Relaxed structures from a DFT study of an O vacancy in amorphous In-Ga-Zn oxide (In:Ga:Zn = 2:1:2)

They can include metastable forms and reference structures, such as a clean host or a free molecule. Learned potentials proposed many of the starting structures, and made any amorphous part.

A periodic cell (Ga14In28O90Zn28, charge +2), relaxed in r2SCAN:
160
Lattice="12.7405 0 0 0 12.7405 0 0 0 12.7405" pbc="T T T"
Ga 3.282 1.448 0.019
O 5.997 7.239 0.134
Ga 8.129 11.536 0.223
O 2.381 12.594 0.528
O 12.709 3.452 0.675
In 1.684 4.7 0.743
In 11.067 5.343 0.732
O 1.275 9.579 0.65
O 12.003 12.054 0.748
Zn 4.253 7.615 1.001
Ga 8.249 2.537 1.067
O 3.146 2.969 1.092
O 0.297 6.374 1.078
O 9.774 7.17 1.075
O 7.852 0.449 1.25
O 10.063 1.96 1.314
In 7.721 6.455 1.275
In 4.904 4.246 1.35
O 3.419 5.871 1.402
O 9.45 10.889 1.391
O 8.848 4.467 1.522
O 6.486 2.677 1.9
In 5.908 0.483 1.97
O 7.604 8.491 2.101
In 0.041 10.626 2.084
In 9.627 8.952 2.237
In 9.953 0.125 2.276
O 6.351 5.425 2.437
O 4.435 8.706 2.563
O 11.747 8.861 2.578
Zn 2.422 12.493 2.557
In 12.568 3.03 2.747
O 11.312 4.735 2.772
Zn 0.106 7.127 2.83
O 4.073 0.728 2.888
O 1.605 4.246 2.979
O 1.129 1.256 3.108
Ga 9.6 4.291 3.236
In 2.877 2.473 3.346
In 6.207 9.408 3.281
O 1.79 10.835 3.328
Ga 6.68 3.869 3.422
O 11.404 11.736 3.44
O 4.532 3.817 3.516
In 3.003 5.758 3.491
Zn 2.854 9.143 3.467
O 5.934 11.473 3.491
O 1.853 7.497 3.629
O 8.359 3.034 3.811
O 8.847 0.022 4.084
O 11.373 2.081 4.161
Zn 12.419 0.427 4.305
O 9.561 9.258 4.377
O 9.455 5.559 4.63
Zn 9.85 11.231 4.644
O 12.294 7.045 4.689
Zn 11.485 8.901 4.665
O 6.567 8.23 5.034
In 5.014 12.415 5.149
O 5.989 1.55 5.231
O 6.551 4.459 5.206
O 3.787 5.988 5.313
In 8.129 1.456 5.361
O 2.776 2.789 5.505
Ga 11.034 6.03 5.492
O 3.02 12.706 5.504
Zn 1.221 7.852 5.572
O 2.918 9.207 5.597
In 1.815 11.018 5.557
In 4.803 3.236 5.681
O 0.095 9.665 5.767
Zn 11.142 2.797 5.912
In 5.771 6.327 5.908
In 8.534 8.099 5.898
Zn 8.37 4.6 6.007
O 0.319 12.497 6
O 11.694 4.632 6.412
O 9.236 2.9 6.516
O 10.412 7.473 6.531
O 10.069 11.32 6.527
In 1.702 1.341 6.579
Zn 5.935 9.333 6.637
O 5.189 11.037 6.769
Zn 2.925 5.516 6.938
O 7.767 6.291 6.899
O 7.641 0.18 7.124
O 12.557 2.318 7.218
In 11.965 10.992 7.238
O 4.757 4.604 7.28
O 5.027 7.706 7.295
O 7.82 9.555 7.271
O 1.916 7.338 7.448
Ga 8.498 11.294 7.441
Ga 2.939 8.888 7.457
O 2.195 10.741 7.792
Ga 0.022 4.17 7.873
O 6.952 2.805 8.232
O 1.791 4.628 8.157
O 4.735 0.64 8.359
Ga 6.517 0.99 8.392
Zn 8.933 2.9 8.48
In 11.098 7.656 8.454
O 1.905 1.026 8.604
O 12.007 9.417 8.624
In 4.142 11.342 8.579
Ga 5.736 4.104 8.725
Zn 8.19 6.187 8.835
O 12.211 5.984 8.866
O 12.179 12.149 8.931
O 3.889 9.139 9.047
Ga 5.153 7.466 9.103
In 11.883 1.416 9.158
O 8.731 11.161 9.246
Zn 1.384 12.016 9.18
O 9.768 1.39 9.346
O 6.309 5.759 9.418
Zn 3.481 1.667 9.498
O 9.175 4.571 9.518
In 1.503 6.306 9.47
O 9.287 7.692 9.508
O 12.318 3.474 9.585
Zn 8.107 9.355 9.624
O 4.709 3.185 9.944
O 3.714 6.536 9.989
Ga 8.823 0.034 10.149
O 6.383 8.454 10.056
O 6.993 0.524 10.159
Zn 11.254 4.983 10.318
Zn 12.65 9.899 10.306
O 1.236 8.065 10.659
Zn 3.151 8.359 10.713
O 4.038 11.608 10.675
Zn 3.687 4.645 10.887
O 1.145 11.234 10.949
Zn 0.951 3.002 10.98
O 2.545 1.924 11.187
O 12.408 1.424 11.29
Ga 8.768 4.291 11.342
O 1.801 4.834 11.314
Zn 5.637 12.416 11.33
Zn 6.277 6.021 11.383
Zn 5.921 2.635 11.522
O 11.391 6.536 11.628
In 9.67 7.791 11.673
O 8.209 5.989 11.85
O 11.355 9.318 11.759
O 8.336 9.42 11.779
O 9.384 12.262 11.802
O 10.49 3.992 11.909
O 7.793 2.887 11.997
O 5.258 4.486 12.087
In 6.239 9.156 12.052
In 2.745 10.735 12.235
Zn 0.532 12.715 12.181
O 4.025 9.044 12.283
Zn 10.77 11.022 12.397
Zn 11.243 2.27 12.546
In 0.164 7.991 12.48
O 5.121 1.135 12.615
O 6.349 11.165 12.727

A periodic cell (Ga14In28O90Zn28, charge +2), relaxed in HSE06:
160
Lattice="12.7405 0 0 0 12.7405 0 0 0 12.7405" pbc="T T T"
Ga 3.281 1.45 0.022
O 6.003 7.255 0.133
Ga 8.105 11.544 0.239
O 2.382 12.588 0.509
O 1.264 9.574 0.638
O 12.737 3.441 0.686
In 1.688 4.711 0.747
In 11.066 5.367 0.734
O 12.008 12.014 0.723
Zn 4.262 7.634 1.008
Ga 8.248 2.57 1.07
O 3.149 2.982 1.082
O 0.3 6.386 1.073
O 9.76 7.176 1.083
O 7.818 0.416 1.275
O 10.028 1.93 1.309
In 7.715 6.47 1.279
In 4.893 4.258 1.357
O 3.417 5.88 1.421
O 9.427 10.876 1.394
O 8.835 4.463 1.539
O 6.495 2.677 1.899
In 5.896 0.51 1.991
O 7.606 8.478 2.147
In 0.03 10.623 2.069
In 9.897 0.117 2.285
In 9.617 8.95 2.251
O 6.353 5.421 2.418
Zn 2.412 12.499 2.539
O 4.438 8.727 2.571
O 11.735 8.876 2.582
O 11.312 4.727 2.736
O 4.058 0.745 2.841
In 12.595 3.052 2.753
Zn 0.11 7.153 2.826
O 1.623 4.255 2.98
O 1.138 1.275 3.096
Ga 9.614 4.273 3.234
In 2.885 2.475 3.336
In 6.203 9.412 3.296
O 1.769 10.842 3.309
Ga 6.686 3.877 3.41
O 11.384 11.765 3.413
O 4.547 3.8 3.506
In 2.998 5.767 3.497
Zn 2.85 9.15 3.47
O 5.915 11.468 3.521
O 1.857 7.498 3.636
O 8.354 3.042 3.825
O 8.843 0.037 4.107
O 11.403 2.129 4.167
Zn 12.41 0.448 4.277
O 9.562 9.264 4.384
O 9.494 5.527 4.631
O 12.291 7.049 4.69
Zn 11.482 8.898 4.67
Zn 9.858 11.245 4.651
O 6.578 8.23 5.035
O 6.548 4.462 5.193
In 5.031 12.395 5.196
O 5.98 1.538 5.254
O 3.814 5.958 5.299
In 8.114 1.461 5.373
O 2.79 2.756 5.486
Ga 11.046 6.031 5.507
In 1.802 11.032 5.532
O 3.036 12.685 5.498
Zn 1.213 7.865 5.569
O 2.892 9.227 5.604
In 4.801 3.239 5.662
O 0.086 9.69 5.766
Zn 11.151 2.807 5.931
In 5.794 6.323 5.889
In 8.537 8.108 5.904
Zn 8.375 4.59 5.981
O 0.327 12.513 5.973
O 11.713 4.643 6.432
O 9.233 2.887 6.52
O 10.41 7.472 6.534
O 10.078 11.322 6.532
In 1.713 1.33 6.568
Zn 5.938 9.31 6.662
O 5.191 11.017 6.791
O 7.787 6.285 6.882
Zn 2.962 5.552 6.959
O 7.642 0.171 7.128
O 12.57 2.32 7.235
In 11.97 11.013 7.234
O 4.763 4.573 7.273
O 5.071 7.662 7.29
O 7.832 9.559 7.259
O 1.908 7.354 7.443
Ga 8.508 11.292 7.445
Ga 2.868 8.936 7.468
O 2.187 10.761 7.793
Ga 0.041 4.164 7.88
O 1.792 4.662 8.158
O 6.952 2.791 8.25
O 4.751 0.618 8.375
Ga 6.524 0.977 8.401
In 11.103 7.671 8.446
Zn 8.927 2.888 8.49
O 1.945 1.026 8.575
O 11.999 9.432 8.612
In 4.139 11.337 8.58
Ga 5.737 4.094 8.722
Zn 8.196 6.173 8.825
O 12.209 6.01 8.883
O 12.187 12.185 8.901
O 3.884 9.13 9.009
Ga 5.153 7.445 9.088
In 11.865 1.432 9.171
O 8.736 11.151 9.244
Zn 1.379 12.046 9.181
O 9.764 1.378 9.358
O 6.314 5.744 9.421
Zn 3.495 1.67 9.498
O 9.179 4.56 9.534
In 1.495 6.31 9.471
O 9.303 7.675 9.503
O 12.324 3.481 9.588
Zn 8.12 9.339 9.633
O 4.717 3.192 9.951
O 3.712 6.532 9.972
O 6.365 8.454 10.036
Ga 8.818 0.017 10.155
O 6.996 0.5 10.158
Zn 11.25 4.987 10.317
Zn 12.647 9.887 10.303
O 1.242 8.054 10.659
Zn 3.162 8.356 10.688
O 4.03 11.584 10.665
Zn 3.686 4.646 10.886
O 1.143 11.229 10.934
Zn 0.953 3.002 10.999
O 2.549 1.922 11.187
O 12.398 1.429 11.292
O 1.805 4.838 11.33
Zn 5.622 12.408 11.331
Ga 8.777 4.294 11.354
Zn 6.282 6.013 11.392
Zn 5.915 2.646 11.543
O 11.384 6.537 11.645
In 9.672 7.775 11.672
O 11.358 9.302 11.752
O 8.332 9.366 11.76
O 9.357 12.234 11.806
O 10.494 4.006 11.934
O 8.209 5.982 11.865
O 7.792 2.899 12.004
In 6.232 9.145 12.017
O 5.249 4.493 12.102
In 2.731 10.732 12.224
Zn 0.523 12.705 12.168
O 4.012 9.048 12.267
Zn 10.741 10.997 12.405
In 0.168 7.99 12.469
O 5.116 1.132 12.612
Zn 11.249 2.283 12.57
O 6.353 11.13 12.687

A periodic cell (Ga14In28O90Zn28, charge +2), relaxed in r2SCAN:
160
Lattice="12.7405 0 0 0 12.7405 0 0 0 12.7405" pbc="T T T"
Ga 3.278 1.486 0.038
O 5.979 7.307 0.051
Ga 7.995 11.662 0.335
O 0.122 3.398 0.482
O 2.321 12.631 0.54
In 1.716 4.821 0.667
In 11.083 5.533 0.689
O 1.212 9.627 0.658
O 11.892 12.076 0.804
O 0.303 6.488 0.995
O 9.724 7.207 1.046
Zn 4.263 7.679 0.985
Ga 8.172 2.467 1.066
O 3.112 3.038 1.072
In 7.66 6.571 1.23
O 10.025 1.974 1.328
O 3.448 5.923 1.342
O 7.743 0.505 1.386
In 4.907 4.225 1.361
O 9.354 10.905 1.415
O 8.639 4.338 1.841
O 6.45 2.739 2.004
O 7.603 8.545 2.135
In 0.01 10.659 2.12
In 9.982 0.113 2.257
In 9.628 8.963 2.279
O 6.272 5.554 2.363
O 11.353 4.684 2.544
In 12.654 3.051 2.558
O 4.441 8.774 2.559
O 11.732 8.89 2.624
Zn 2.465 12.52 2.554
In 6.056 0.642 2.654
O 4.007 0.875 2.788
Zn 0.182 7.226 2.773
O 1.563 4.332 2.93
O 1.082 1.318 3.131
Ga 7.167 4.107 3.168
In 2.812 2.557 3.308
Ga 9.894 3.862 3.305
In 6.201 9.417 3.339
O 1.781 10.896 3.321
In 3.065 5.777 3.429
O 4.35 3.97 3.505
O 1.947 7.54 3.523
Zn 2.871 9.229 3.486
O 11.41 11.82 3.483
O 5.872 11.452 3.74
O 8.441 2.845 3.9
O 8.791 12.669 4.016
O 11.283 2.344 4.06
Zn 12.349 0.574 4.301
O 9.591 9.236 4.422
O 9.679 5.269 4.603
Zn 9.864 11.184 4.64
O 12.452 6.995 4.665
Zn 11.549 8.789 4.772
O 6.057 1.368 4.902
O 6.655 4.521 4.962
O 6.566 8.175 5.035
In 8.24 1.341 5.402
In 5.04 3.136 5.366
Ga 11.16 5.976 5.439
O 3.519 6.087 5.402
Zn 1.605 7.48 5.52
In 1.706 11.076 5.526
In 5.052 12.305 5.504
O 2.871 2.873 5.6
O 2.809 9.252 5.648
O 3.042 12.707 5.55
In 5.699 6.242 5.849
O 12.673 9.921 5.755
Zn 8.432 4.54 5.939
In 8.544 8.037 5.899
Zn 11.177 2.823 5.957
O 0.295 12.66 5.976
O 11.829 4.621 6.41
O 10.482 7.44 6.432
O 9.968 11.639 6.501
In 1.74 1.367 6.621
O 9.273 2.834 6.564
Zn 2.904 4.72 6.633
Zn 5.947 9.209 6.703
O 7.811 6.205 6.828
O 4.889 4.431 7.04
O 5.237 10.905 6.984
O 7.436 0.125 7.055
O 7.876 9.534 7.244
In 11.844 11.141 7.211
O 12.525 2.306 7.287
O 5.126 7.583 7.274
Ga 8.434 11.311 7.427
O 1.597 7.504 7.505
Ga 2.591 9.028 7.54
O 2.103 10.863 7.829
Ga 0.006 4.155 7.953
O 1.801 4.567 8.129
O 6.944 2.75 8.196
O 4.659 0.607 8.315
Ga 6.44 0.969 8.431
In 11.194 7.653 8.374
Zn 8.911 2.876 8.508
O 1.85 1.075 8.641
Ga 5.731 4.078 8.63
O 11.752 9.543 8.598
In 4.101 11.278 8.681
Zn 8.199 6.144 8.772
O 12.214 5.949 8.87
O 3.784 9.097 8.978
O 12.118 12.144 9.001
Ga 5.107 7.43 9.056
In 11.833 1.436 9.22
O 8.692 11.175 9.226
Zn 1.364 12.089 9.257
O 9.716 1.359 9.377
O 6.318 5.705 9.364
In 1.566 6.31 9.353
O 9.316 7.641 9.402
Zn 3.437 1.685 9.53
O 9.168 4.538 9.547
Zn 8.114 9.307 9.526
O 12.28 3.475 9.667
O 4.672 3.215 9.856
O 6.326 8.486 9.944
O 3.737 6.517 9.976
Ga 8.75 0.015 10.181
O 6.927 0.501 10.163
Zn 12.251 10.315 10.231
Zn 11.225 5.011 10.329
O 1.271 8 10.6
Zn 3.144 8.338 10.712
O 3.977 11.606 10.722
Zn 3.671 4.635 10.864
O 1.041 11.28 10.986
Zn 0.882 3.014 11.14
O 2.478 1.921 11.207
O 12.289 1.381 11.326
O 1.803 4.867 11.26
Zn 6.239 6.019 11.341
Ga 8.735 4.295 11.36
Zn 5.555 12.464 11.421
Zn 5.886 2.678 11.475
O 11.361 6.615 11.565
In 9.631 7.808 11.583
O 8.302 9.37 11.647
O 11.279 9.404 11.726
O 8.171 5.982 11.87
In 6.204 9.198 11.928
O 9.256 12.307 11.872
O 7.774 2.881 12.013
O 10.443 4.08 12.011
O 5.244 4.495 12.073
In 2.666 10.752 12.242
Zn 0.479 0.008 12.262
In 0.161 8.101 12.332
O 3.984 9.082 12.263
O 5.077 1.255 12.497
Zn 11.18 2.329 12.543
Zn 10.626 11.037 12.466
O 6.311 11.142 12.688

A periodic cell (Ga14In28O90Zn28, charge +2), relaxed in HSE06:
160
Lattice="12.7405 0 0 0 12.7405 0 0 0 12.7405" pbc="T T T"
Ga 3.273 1.489 0.023
O 5.971 7.329 0.046
Ga 7.983 11.666 0.342
O 0.149 3.374 0.503
O 2.336 12.625 0.529
O 1.207 9.621 0.64
In 1.715 4.822 0.675
In 11.063 5.553 0.706
O 11.907 12.042 0.787
O 0.294 6.488 0.995
Zn 4.251 7.693 0.986
Ga 8.178 2.459 1.075
O 3.129 3.031 1.073
O 9.702 7.214 1.062
In 7.638 6.618 1.222
O 10.017 1.926 1.322
O 7.722 0.492 1.404
In 4.908 4.23 1.365
O 3.446 5.921 1.359
O 9.341 10.9 1.419
O 8.66 4.281 1.859
O 6.45 2.729 2.014
In 0.01 10.65 2.104
O 7.602 8.556 2.16
In 9.956 0.095 2.265
O 6.304 5.537 2.33
In 9.622 8.967 2.292
O 11.349 4.671 2.527
Zn 2.459 12.527 2.538
In 12.668 3.069 2.57
O 4.437 8.788 2.564
O 11.724 8.9 2.621
In 6.049 0.648 2.666
O 4.01 0.866 2.818
Zn 0.181 7.236 2.774
O 1.577 4.331 2.93
O 1.09 1.34 3.127
Ga 7.184 4.099 3.158
In 2.823 2.555 3.296
Ga 9.909 3.835 3.318
In 6.191 9.418 3.344
O 1.767 10.899 3.307
In 3.064 5.769 3.436
O 4.349 3.965 3.495
O 1.946 7.524 3.534
Zn 2.863 9.222 3.496
O 11.406 11.835 3.459
O 5.874 11.452 3.736
O 8.437 2.851 3.941
O 8.806 12.68 4.039
O 11.294 2.376 4.066
Zn 12.351 0.583 4.28
O 9.589 9.235 4.424
O 9.704 5.248 4.605
Zn 9.883 11.192 4.648
O 12.439 7 4.671
Zn 11.543 8.79 4.778
O 6.047 1.363 4.923
O 6.644 4.535 4.942
O 6.572 8.184 5.03
In 5.045 3.143 5.345
In 8.229 1.338 5.415
O 3.555 6.063 5.39
Ga 11.157 5.978 5.453
Zn 1.585 7.494 5.521
In 1.686 11.087 5.51
In 5.026 12.299 5.474
O 2.884 2.859 5.593
O 2.783 9.269 5.639
O 3.03 12.694 5.55
O 12.656 9.951 5.747
In 5.711 6.241 5.849
Zn 8.43 4.53 5.912
In 8.539 8.046 5.904
Zn 11.169 2.837 5.977
O 0.297 12.678 5.961
O 11.817 4.634 6.44
O 10.471 7.442 6.437
O 9.98 11.609 6.512
In 1.74 1.364 6.61
O 9.262 2.824 6.575
Zn 2.928 4.7 6.633
Zn 5.951 9.218 6.704
O 7.821 6.205 6.815
O 4.91 4.409 7.031
O 5.226 10.917 6.959
O 7.466 0.13 7.072
O 7.877 9.539 7.238
In 11.849 11.146 7.22
O 12.529 2.313 7.3
O 5.155 7.578 7.268
Ga 8.445 11.308 7.434
O 1.597 7.526 7.497
Ga 2.58 9.05 7.529
O 2.109 10.875 7.824
Ga 0.011 4.156 7.963
O 1.793 4.606 8.117
O 6.944 2.744 8.23
O 4.677 0.594 8.335
Ga 6.45 0.96 8.435
In 11.179 7.66 8.372
Zn 8.908 2.866 8.524
O 1.882 1.081 8.613
Ga 5.732 4.074 8.631
O 11.769 9.536 8.588
In 4.103 11.281 8.661
Zn 8.2 6.128 8.766
O 12.21 5.976 8.884
O 3.785 9.099 8.949
Ga 5.105 7.426 9.044
O 12.129 12.164 8.983
In 11.825 1.444 9.228
O 8.698 11.163 9.228
Zn 1.364 12.109 9.245
In 1.557 6.337 9.331
O 9.721 1.347 9.388
O 6.314 5.703 9.364
O 9.319 7.631 9.404
Zn 3.449 1.689 9.528
Zn 8.113 9.298 9.534
O 9.166 4.532 9.572
O 12.28 3.484 9.668
O 4.669 3.231 9.859
O 6.306 8.491 9.938
O 3.727 6.525 9.954
Ga 8.752 0.001 10.183
O 6.937 0.478 10.157
Zn 12.281 10.284 10.227
Zn 11.222 5.017 10.335
O 1.27 7.994 10.605
Zn 3.146 8.346 10.687
O 3.976 11.58 10.7
Zn 3.668 4.652 10.86
O 1.049 11.28 10.971
Zn 0.886 3.021 11.149
O 2.47 1.913 11.199
O 12.286 1.389 11.323
O 1.808 4.869 11.287
Zn 6.242 6.017 11.348
Ga 8.743 4.298 11.386
Zn 5.545 12.456 11.405
Zn 5.883 2.692 11.489
O 11.345 6.618 11.589
In 9.633 7.806 11.583
O 8.29 9.331 11.643
O 11.286 9.395 11.72
O 8.167 5.98 11.891
In 6.19 9.202 11.908
O 9.241 12.284 11.873
O 7.773 2.89 12.03
O 10.45 4.093 12.036
O 5.236 4.505 12.084
Zn 0.472 0.001 12.246
In 2.661 10.755 12.229
In 0.161 8.092 12.33
O 3.969 9.088 12.25
O 5.064 1.252 12.469
Zn 10.615 11.023 12.471
Zn 11.194 2.341 12.563
O 6.318 11.13 12.662

A periodic cell (Ga14In28O90Zn28, charge +2), relaxed in r2SCAN:
160
Lattice="12.7405 0 0 0 12.7405 0 0 0 12.7405" pbc="T T T"
Ga 3.299 1.421 0.046
O 6.007 7.222 0.104
Ga 8.11 11.549 0.248
O 1.269 9.57 0.631
O 2.399 12.567 0.56
O 12.714 3.464 0.697
In 1.69 4.698 0.714
In 11.103 5.37 0.72
O 11.998 12.075 0.798
Zn 4.244 7.603 0.943
O 0.313 6.404 1.017
Ga 8.262 2.52 1.063
O 3.154 2.952 1.099
O 9.786 7.163 1.058
O 7.857 0.443 1.27
O 10.071 1.949 1.304
In 7.728 6.437 1.264
In 4.908 4.223 1.35
O 3.429 5.853 1.375
O 9.438 10.88 1.405
O 8.839 4.457 1.517
O 6.492 2.666 1.884
In 5.907 0.468 1.958
O 7.623 8.453 2.111
In 0.073 10.619 2.093
In 9.639 8.936 2.242
In 9.992 0.128 2.296
O 6.353 5.415 2.437
O 4.437 8.634 2.553
O 11.755 8.869 2.57
Zn 2.446 12.482 2.595
In 12.585 3.045 2.76
O 11.319 4.745 2.764
Zn 0.124 7.143 2.78
O 4.093 0.729 2.904
O 1.625 4.257 2.981
O 1.149 1.261 3.116
Ga 9.61 4.284 3.219
In 6.203 9.363 3.262
In 2.881 2.479 3.365
Ga 6.709 3.848 3.398
Zn 2.862 9.14 3.442
O 1.813 10.821 3.356
O 4.551 3.793 3.526
In 3.025 5.779 3.465
O 5.924 11.427 3.454
O 11.429 11.715 3.455
O 1.856 7.5 3.621
O 8.386 3.004 3.79
O 11.371 2.049 4.124
O 8.866 12.728 4.088
Zn 12.453 0.412 4.302
O 9.592 9.239 4.387
O 9.463 5.548 4.625
O 12.286 7.042 4.645
Zn 11.525 8.911 4.644
Zn 9.888 11.213 4.663
O 6.599 8.199 5.03
In 5.016 12.377 5.109
O 6.02 1.493 5.213
O 6.585 4.41 5.19
O 3.805 5.998 5.298
In 8.151 1.424 5.357
Ga 11.062 6.006 5.473
O 3.029 12.733 5.461
O 2.787 2.816 5.552
Zn 1.202 7.823 5.563
O 2.99 9.186 5.583
In 1.885 10.996 5.636
In 4.852 3.163 5.669
In 5.804 6.277 5.849
O 0.151 9.631 5.762
Zn 11.139 2.753 5.882
In 8.586 8.05 5.886
Zn 8.398 4.573 5.996
O 0.34 12.49 5.994
O 11.749 4.586 6.341
O 9.244 2.873 6.51
O 10.146 11.338 6.54
In 1.714 1.322 6.612
O 10.439 7.407 6.561
Zn 6.044 9.354 6.604
O 5.174 10.992 6.72
Zn 2.9 5.277 6.829
O 7.769 6.263 6.886
O 7.656 0.136 7.122
O 12.501 2.261 7.216
O 4.791 4.562 7.246
O 7.894 9.539 7.248
In 12.059 10.987 7.236
O 1.986 7.162 7.331
O 5.081 7.67 7.273
Ga 3.276 8.476 7.258
Ga 8.575 11.284 7.445
O 2.098 11.022 7.803
Ga 0.002 4.116 7.853
O 1.79 4.508 8.14
O 6.947 2.744 8.199
O 4.708 0.58 8.341
Ga 6.496 0.925 8.374
Zn 8.924 2.858 8.472
In 11.152 7.646 8.477
In 4.064 11.259 8.515
O 11.997 9.431 8.634
O 1.809 1.187 8.67
Ga 5.755 4.059 8.703
O 12.24 5.942 8.822
Zn 8.245 6.151 8.811
O 3.825 9.103 8.914
O 12.128 12.094 9.021
Ga 5.231 7.362 9.104
In 11.864 1.396 9.175
O 8.763 11.141 9.253
Zn 1.401 12.133 9.253
O 9.754 1.365 9.36
O 6.357 5.715 9.403
In 1.557 6.22 9.414
Zn 3.501 1.629 9.495
O 9.187 4.529 9.505
O 9.305 7.67 9.489
O 12.305 3.451 9.578
Zn 8.132 9.334 9.607
O 4.741 3.147 9.933
O 3.775 6.48 9.938
O 6.372 8.477 9.994
Ga 8.804 0.013 10.164
O 6.97 0.488 10.151
Zn 11.285 4.98 10.308
Zn 12.312 10.316 10.26
O 1.321 7.899 10.634
Zn 3.169 8.354 10.61
O 4.018 11.536 10.638
Zn 1.006 2.947 10.899
Zn 3.72 4.601 10.88
O 1.098 11.297 10.987
O 2.583 1.861 11.197
O 12.423 1.428 11.304
Ga 8.793 4.269 11.335
O 1.838 4.76 11.285
Zn 5.597 12.366 11.307
Zn 6.296 5.962 11.391
Zn 5.95 2.584 11.514
O 11.39 6.562 11.579
In 9.664 7.785 11.659
O 11.327 9.369 11.73
O 8.222 5.965 11.837
O 8.319 9.386 11.75
O 9.366 12.251 11.817
O 10.516 4.012 11.912
O 7.821 2.859 11.985
In 6.227 9.141 12.009
O 5.282 4.438 12.085
O 4.018 9.014 12.223
In 2.716 10.71 12.202
Zn 0.55 0.013 12.253
In 0.18 8.023 12.354
Zn 10.748 11.034 12.482
O 5.135 1.095 12.612
Zn 11.27 2.294 12.555
O 6.344 11.142 12.718

A periodic cell (Ga14In28O90Zn28, charge +2), relaxed in HSE06:
160
Lattice="12.7405 0 0 0 12.7405 0 0 0 12.7405" pbc="T T T"
Ga 3.294 1.422 0.047
O 6.015 7.24 0.101
Ga 8.086 11.566 0.264
O 2.399 12.563 0.544
O 1.262 9.568 0.617
O 12.737 3.457 0.711
In 1.692 4.706 0.719
In 11.109 5.391 0.722
O 11.998 12.035 0.775
Zn 4.254 7.62 0.95
O 0.316 6.413 1.016
Ga 8.261 2.548 1.067
O 3.156 2.962 1.093
O 9.773 7.168 1.064
O 7.825 0.424 1.293
O 10.042 1.922 1.301
In 7.724 6.451 1.265
In 4.894 4.234 1.357
O 3.425 5.862 1.394
O 9.412 10.869 1.407
O 8.822 4.451 1.536
O 6.498 2.67 1.883
In 5.894 0.502 1.977
In 0.066 10.616 2.08
O 7.626 8.439 2.158
In 9.948 0.119 2.301
In 9.63 8.935 2.252
O 6.351 5.414 2.414
O 4.44 8.661 2.555
O 11.744 8.882 2.571
Zn 2.439 12.485 2.584
O 11.316 4.738 2.732
In 12.607 3.064 2.768
Zn 0.127 7.166 2.78
O 4.081 0.743 2.868
O 1.638 4.261 2.985
O 1.157 1.278 3.106
Ga 9.622 4.269 3.218
In 6.199 9.37 3.272
O 1.793 10.825 3.341
In 2.887 2.479 3.356
Ga 6.714 3.862 3.384
Zn 2.858 9.147 3.444
O 11.412 11.742 3.43
O 4.561 3.777 3.514
In 3.013 5.785 3.47
O 5.911 11.424 3.482
O 1.857 7.501 3.628
O 8.377 3.017 3.807
O 8.867 0.006 4.105
O 11.402 2.094 4.136
Zn 12.448 0.429 4.281
O 9.594 9.242 4.391
O 9.497 5.519 4.627
Zn 11.524 8.906 4.646
O 12.285 7.044 4.651
Zn 9.895 11.228 4.666
O 6.603 8.203 5.036
In 5.03 12.363 5.147
O 6.011 1.487 5.238
O 6.574 4.426 5.173
O 3.828 5.966 5.281
In 8.136 1.429 5.366
O 2.801 2.78 5.534
Ga 11.072 6.003 5.486
O 3.044 12.709 5.454
In 4.849 3.172 5.645
Zn 1.198 7.842 5.567
O 2.978 9.195 5.587
In 1.88 11 5.632
In 5.812 6.285 5.839
O 0.145 9.651 5.758
Zn 11.143 2.763 5.904
In 8.587 8.06 5.889
Zn 8.393 4.567 5.97
O 0.349 12.5 5.976
O 11.759 4.595 6.367
O 9.235 2.865 6.512
O 10.154 11.335 6.541
In 1.727 1.306 6.602
O 10.43 7.401 6.56
Zn 6.056 9.347 6.627
O 5.177 10.98 6.738
Zn 2.925 5.303 6.852
O 7.77 6.266 6.871
O 7.661 0.13 7.126
O 12.507 2.259 7.235
O 4.798 4.54 7.238
O 7.909 9.544 7.238
In 12.063 11.005 7.23
O 1.996 7.165 7.323
O 5.073 7.658 7.268
Ga 3.277 8.481 7.255
Ga 8.587 11.285 7.449
O 2.105 11.035 7.793
Ga 0.015 4.105 7.864
O 6.947 2.733 8.217
O 1.787 4.534 8.15
O 4.722 0.564 8.353
Ga 6.501 0.915 8.38
Zn 8.92 2.843 8.479
In 11.154 7.655 8.463
In 4.056 11.26 8.515
O 1.84 1.188 8.645
O 11.986 9.438 8.611
Ga 5.756 4.049 8.698
O 12.238 5.965 8.839
Zn 8.25 6.136 8.802
O 3.821 9.108 8.899
O 12.138 12.112 9.001
Ga 5.233 7.341 9.093
In 11.854 1.401 9.186
Zn 1.4 12.146 9.24
O 8.77 11.133 9.251
O 9.755 1.35 9.368
O 6.356 5.706 9.4
In 1.546 6.226 9.417
Zn 3.513 1.632 9.494
O 9.187 4.519 9.521
O 9.323 7.649 9.482
O 12.306 3.454 9.584
Zn 8.149 9.319 9.615
O 4.749 3.155 9.938
O 3.774 6.48 9.924
O 6.36 8.474 9.971
O 6.974 0.465 10.146
Zn 12.332 10.292 10.246
Ga 8.801 12.739 10.166
Zn 11.28 4.982 10.309
O 1.325 7.889 10.638
Zn 3.175 8.35 10.594
O 4.008 11.53 10.63
Zn 1.007 2.947 10.915
Zn 3.715 4.599 10.878
O 1.103 11.288 10.97
O 2.591 1.871 11.198
O 12.416 1.431 11.307
Ga 8.8 4.271 11.348
O 1.839 4.766 11.303
Zn 5.586 12.361 11.306
Zn 6.299 5.955 11.401
Zn 5.94 2.595 11.537
O 11.388 6.56 11.6
In 9.671 7.767 11.656
O 8.317 9.328 11.725
O 11.334 9.357 11.717
O 9.34 12.228 11.821
O 10.518 4.025 11.937
O 8.22 5.957 11.851
O 7.818 2.871 11.995
In 6.223 9.133 11.973
O 5.269 4.447 12.1
O 4.012 9.022 12.209
In 2.71 10.712 12.192
Zn 0.536 12.734 12.238
In 0.186 8.024 12.349
Zn 10.719 11.008 12.484
O 5.128 1.093 12.615
Zn 11.277 2.307 12.577
O 6.353 11.111 12.676
